Relaxed structures: Mn4Co3Ni

In Mn4Co3Ni, every Co atom was replaced by Fe, Pd or Pt. Each began in the structure of Mn4Co3Ni, and the atoms and the lattice relaxed within its symmetry.

Mn4Co3Ni (P4/mmm), spin-polarized, relaxed in HISS (doubtful):
{"group": "P4/mmm", "cell": {"a": 3.019, "c": 12.791}, "sites": [["Co", "1c", 0.5, 0.5, 0], ["Co", "2h", 0.5, 0.5, 0.2564], ["Mn", "2g", 0, 0, 0.1279], ["Mn", "2g", 0, 0, 0.3863], ["Ni", "1d", 0.5, 0.5, 0.5]]}

Mn4Fe3Ni (P4/mmm), spin-polarized, relaxed in PBEsol:
{"group": "P4/mmm", "cell": {"a": 2.793, "c": 11.2}, "sites": [["Fe", "1c", 0.5, 0.5, 0], ["Fe", "2h", 0.5, 0.5, 0.2451], ["Mn", "2g", 0, 0, 0.1229], ["Mn", "2g", 0, 0, 0.3696], ["Ni", "1d", 0.5, 0.5, 0.5]]}

Mn4Pd3Ni (P4/mmm), spin-polarized, relaxed in PBEsol:
{"group": "P4/mmm", "cell": {"a": 2.91, "c": 13.0}, "sites": [["Mn", "2g", 0, 0, 0.1308], ["Mn", "2g", 0, 0, 0.3901], ["Ni", "1d", 0.5, 0.5, 0.5], ["Pd", "1c", 0.5, 0.5, 0], ["Pd", "2h", 0.5, 0.5, 0.2613]]}

Mn4Pd3Ni (P4/mmm), spin-polarized, relaxed in HSE06:
{"group": "P4/mmm", "cell": {"a": 3.015, "c": 13.123}, "sites": [["Mn", "2g", 0, 0, 0.1302], ["Mn", "2g", 0, 0, 0.3881], ["Ni", "1d", 0.5, 0.5, 0.5], ["Pd", "1c", 0.5, 0.5, 0], ["Pd", "2h", 0.5, 0.5, 0.2595]]}

Mn4Pd3Ni (P4/mmm), spin-polarized, relaxed in HISS:
{"group": "P4/mmm", "cell": {"a": 3.039, "c": 13.114}, "sites": [["Mn", "2g", 0, 0, 0.1303], ["Mn", "2g", 0, 0, 0.3886], ["Ni", "1d", 0.5, 0.5, 0.5], ["Pd", "1c", 0.5, 0.5, 0], ["Pd", "2h", 0.5, 0.5, 0.2591]]}

Mn4Pt3Ni (P4/mmm), spin-polarized, relaxed in PBEsol:
{"group": "P4/mmm", "cell": {"a": 2.883, "c": 13.272}, "sites": [["Mn", "2g", 0, 0, 0.1312], ["Mn", "2g", 0, 0, 0.3908], ["Ni", "1d", 0.5, 0.5, 0.5], ["Pt", "1c", 0.5, 0.5, 0], ["Pt", "2h", 0.5, 0.5, 0.2623]]}

Mn4Pt3Ni (P4/mmm), spin-polarized, relaxed in HSE06:
{"group": "P4/mmm", "cell": {"a": 2.995, "c": 13.147}, "sites": [["Mn", "2g", 0, 0, 0.1301], ["Mn", "2g", 0, 0, 0.3879], ["Ni", "1d", 0.5, 0.5, 0.5], ["Pt", "1c", 0.5, 0.5, 0], ["Pt", "2h", 0.5, 0.5, 0.2607]]}

Mn4Pt3Ni (P4/mmm), spin-polarized, relaxed in HISS:
{"group": "P4/mmm", "cell": {"a": 3.009, "c": 13.069}, "sites": [["Mn", "2g", 0, 0, 0.1299], ["Mn", "2g", 0, 0, 0.3879], ["Ni", "1d", 0.5, 0.5, 0.5], ["Pt", "1c", 0.5, 0.5, 0], ["Pt", "2h", 0.5, 0.5, 0.2602]]}

Mn4Pt3Ni (P4/mmm), held on the lattice of Mn4Co3Ni, spin-polarized, relaxed in r2SCAN:
{"group": "P4/mmm", "cell": {"a": 2.859, "c": 11.463}, "sites": [["Mn", "2g", 0, 0, 0.1306], ["Mn", "2g", 0, 0, 0.3906], ["Ni", "1d", 0.5, 0.5, 0.5], ["Pt", "1c", 0.5, 0.5, 0], ["Pt", "2h", 0.5, 0.5, 0.2608]]}

Mn4Pt3Ni (P4/mmm), held on the lattice of Mn4Co3Ni, spin-polarized, relaxed in PBEsol:
{"group": "P4/mmm", "cell": {"a": 2.832, "c": 11.265}, "sites": [["Mn", "2g", 0, 0, 0.1371], ["Mn", "2g", 0, 0, 0.4056], ["Ni", "1d", 0.5, 0.5, 0.5], ["Pt", "1c", 0.5, 0.5, 0], ["Pt", "2h", 0.5, 0.5, 0.2732]]}

Mn4Pt3Ni (P4/mmm), held on the lattice of Mn4Co3Ni, spin-polarized, relaxed in HSE06:
{"group": "P4/mmm", "cell": {"a": 2.95, "c": 12.117}, "sites": [["Mn", "2g", 0, 0, 0.1296], ["Mn", "2g", 0, 0, 0.3878], ["Ni", "1d", 0.5, 0.5, 0.5], ["Pt", "1c", 0.5, 0.5, 0], ["Pt", "2h", 0.5, 0.5, 0.259]]}

Mn4Pt3Ni (P4/mmm), held on the lattice of Mn4Co3Ni, spin-polarized, relaxed in HISS:
{"group": "P4/mmm", "cell": {"a": 3.018, "c": 12.801}, "sites": [["Mn", "2g", 0, 0, 0.1298], ["Mn", "2g", 0, 0, 0.3876], ["Ni", "1d", 0.5, 0.5, 0.5], ["Pt", "1c", 0.5, 0.5, 0], ["Pt", "2h", 0.5, 0.5, 0.2597]]}
